Relaxed structures: PtAuGa2

In PtAuGa2, a fraction x of the Au atoms was replaced by Ag. Every composition used one cell of 8 atoms with 2 of these sites, and the atoms and the lattice relaxed.

PtAuGa2 (Pmc21), relaxed in PBEsol (our DFT code):
{"group": "Pmc2_1", "cell": {"a": 3.531, "b": 6.381, "c": 5.839}, "sites": [["Au", "2b", 0.5, 0.441, 0.9887], ["Ga", "2a", 0, 0.309, 0.6661], ["Ga", "2b", 0.5, 0.1594, 0.3096], ["Pt", "2a", 0, 0.0647, 0.0009]]}

PtAuGa2 (Pmc21), relaxed in optPBE-vdW (VASP):
{"group": "Pmc2_1", "cell": {"a": 3.634, "b": 6.469, "c": 5.991}, "sites": [["Au", "2b", 0.5, 0.4442, 0.9914], ["Ga", "2a", 0, 0.31, 0.6694], ["Ga", "2b", 0.5, 0.1535, 0.3047], ["Pt", "2a", 0, 0.063, 0.9998]]}

PtAuGa2 (Pmc21), relaxed in HSE06 (our DFT code):
{"group": "Pmc2_1", "cell": {"a": 3.533, "b": 6.441, "c": 5.893}, "sites": [["Au", "2b", 0.5, 0.4416, 0.9905], ["Ga", "2a", 0, 0.3061, 0.6669], ["Ga", "2b", 0.5, 0.1571, 0.3078], ["Pt", "2a", 0, 0.0652, 0.0001]]}

Pt2AgAuGa4 (Pm), relaxed in optPBE-vdW (VASP):
{"group": "Pm", "cell": {"a": 5.976, "b": 3.603, "c": 6.551, "beta": 90.16}, "sites": [["Ag", "1b", 0.9893, 0.5, 0.5586], ["Au", "1b", 0.4905, 0.5, 0.4475], ["Ga", "1a", 0.171, 0, 0.3034], ["Ga", "1a", 0.6634, 0, 0.6942], ["Ga", "1b", 0.3066, 0.5, 0.8467], ["Ga", "1b", 0.8071, 0.5, 0.1546], ["Pt", "1a", 0.0004, 0, 0.9307], ["Pt", "1a", 0.5024, 0, 0.0643]]}

Pt2AgAuGa4 (Pm), relaxed in HSE06 (our DFT code):
{"group": "Pm", "cell": {"a": 5.95, "b": 3.46, "c": 6.536, "beta": 90.28}, "sites": [["Ag", "1b", 0.9887, 0.5, 0.5584], ["Au", "1b", 0.4903, 0.5, 0.4468], ["Ga", "1a", 0.1696, 0, 0.2958], ["Ga", "1a", 0.6614, 0, 0.7017], ["Ga", "1b", 0.3087, 0.5, 0.8426], ["Ga", "1b", 0.8089, 0.5, 0.1581], ["Pt", "1a", 0.0003, 0, 0.9278], ["Pt", "1a", 0.5027, 0, 0.0689]]}

PtAgGa2 (Pmc21), relaxed in PBEsol (our DFT code):
{"group": "Pmc2_1", "cell": {"a": 3.408, "b": 6.562, "c": 5.869}, "sites": [["Ag", "2b", 0.5, 0.4422, 0.9873], ["Ga", "2a", 0, 0.296, 0.6624], ["Ga", "2b", 0.5, 0.1631, 0.313], ["Pt", "2a", 0, 0.0721, 0.0026]]}

PtAgGa2 (Pmc21), relaxed in optPBE-vdW (VASP):
{"group": "Pmc2_1", "cell": {"a": 3.53, "b": 6.67, "c": 5.995}, "sites": [["Ag", "2b", 0.5, 0.4435, 0.9896], ["Ga", "2a", 0, 0.2957, 0.6627], ["Ga", "2b", 0.5, 0.1559, 0.3105], ["Pt", "2a", 0, 0.0724, 0.0024]]}
